Relaxed structures from a DFT study of these cases:
- an inhibitor layer of acetic acid (bound by AcOH + H* → C2H3O2* + H2) on Si(100)-(2×1), with one H on each dimer atom
- a full inhibitor layer of acetic acid (bound by AcOH + H* → C2H3O2* + H2) on Si(100)-(2×1), with one H on each dimer atom

They can include metastable forms and reference structures, such as a clean host or a free molecule. Learned potentials proposed many of the starting structures, and made any amorphous part.

A slab (C14H38O14Si56), relaxed in r2SCAN+rVV10 with the first 32 atoms held:
122
Lattice="10.8715 0 0 0 10.8715 0 0 0 27.5" pbc="T T F"
H 0.806 0.806 6.005
H 6.239 0.804 6
H 1.912 1.912 6.005
H 7.35 1.914 6
H 3.524 3.524 6.005
H 8.957 3.522 6
H 4.63 4.63 6.005
H 10.068 4.632 6
H 0.804 6.239 6
H 6.242 6.242 6.005
H 7.348 7.348 6.005
H 1.914 7.35 6
H 3.522 8.957 6
H 8.959 8.959 6.005
H 4.632 10.068 6
H 10.066 10.066 6.005
Si 0 0 6.928
Si 5.436 0 6.928
Si 2.718 2.718 6.928
Si 8.154 2.718 6.928
Si 0 5.436 6.928
Si 5.436 5.436 6.928
Si 2.718 8.154 6.928
Si 8.154 8.154 6.928
Si 4.077 1.359 8.287
Si 9.513 1.359 8.287
Si 1.359 4.077 8.287
Si 6.795 4.077 8.287
Si 4.077 6.795 8.287
Si 9.513 6.795 8.287
Si 1.359 9.513 8.287
Si 6.795 9.513 8.287
Si 8.133 0.024 9.641
Si 5.459 2.698 9.648
Si 10.849 2.734 9.639
Si 8.176 5.413 9.646
Si 2.699 5.452 9.64
Si 0.024 8.135 9.646
Si 5.413 8.173 9.636
Si 2.736 10.855 9.649
Si 1.344 1.358 10.935
Si 4.068 4.07 10.93
Si 6.782 6.789 10.918
Si 9.507 9.515 10.924
Si 6.805 1.364 11.08
Si 9.518 4.068 11.073
Si 1.368 6.791 11.071
Si 4.088 9.516 11.068
Si 5.428 5.43 12.25
Si 8.137 8.156 12.229
Si 10.854 0 12.267
Si 2.704 2.716 12.258
Si 5.449 0 12.466
Si 8.166 2.72 12.489
Si 0.01 5.424 12.46
Si 2.74 8.147 12.459
Si 4.022 1.41 13.71
Si 6.739 4.143 13.73
Si 4.178 6.765 13.736
Si 9.442 6.839 13.675
Si 6.874 9.463 13.729
Si 1.318 9.559 13.704
Si 9.594 1.324 13.781
Si 1.441 4.044 13.754
Si 2.223 0.481 14.903
Si 0.56 2.223 14.946
Si 4.921 3.219 14.889
Si 3.268 4.958 14.918
Si 7.633 5.97 14.901
Si 10.374 8.621 14.85
Si 8.702 10.341 14.917
Si 5.961 7.693 14.964
O 5.529 0.575 16.127
O 0.128 5.959 16.088
O 2.848 8.67 16.179
O 8.134 3.335 16.282
H 5.649 8.09 16.361
O 2.534 0.005 16.51
O 0.137 2.627 16.547
O 5.189 2.767 16.512
O 2.904 5.329 16.549
O 7.994 5.57 16.524
O 10.616 8.145 16.48
O 8.293 10.545 16.569
C 5.333 1.492 16.893
C 10.803 6.872 16.854
C 2.666 9.612 16.919
C 8.004 4.311 16.985
O 5.061 5.569 17.117
O 2.234 2.696 17.348
O 10.397 10.854 17.298
C 3.89 5.49 17.426
C 1.034 2.724 17.523
C 9.213 10.717 17.517
C 10.69 6.727 18.343
C 5.166 1.342 18.374
C 2.513 9.498 18.406
C 7.772 4.26 18.465
H 4.121 1.57 18.601
H 6.726 4.537 18.624
H 0.065 5.712 18.642
H 9.663 6.963 18.63
H 1.46 9.693 18.632
H 5.414 0.328 18.68
H 2.8 8.505 18.74
H 7.961 3.258 18.842
H 10.351 3.418 18.827
C 3.407 5.504 18.845
H 0.468 7.446 18.842
H 5.781 2.071 18.903
C 0.39 2.825 18.874
H 2.463 6.038 18.932
H 3.101 10.261 18.914
C 8.604 10.724 18.89
H 8.042 0.781 19.019
H 8.388 4.991 18.986
H 7.896 9.901 18.99
H 3.226 4.463 19.126
H 0.108 1.812 19.169
H 4.164 5.933 19.497
H 1.088 3.231 19.602
H 9.38 10.66 19.649
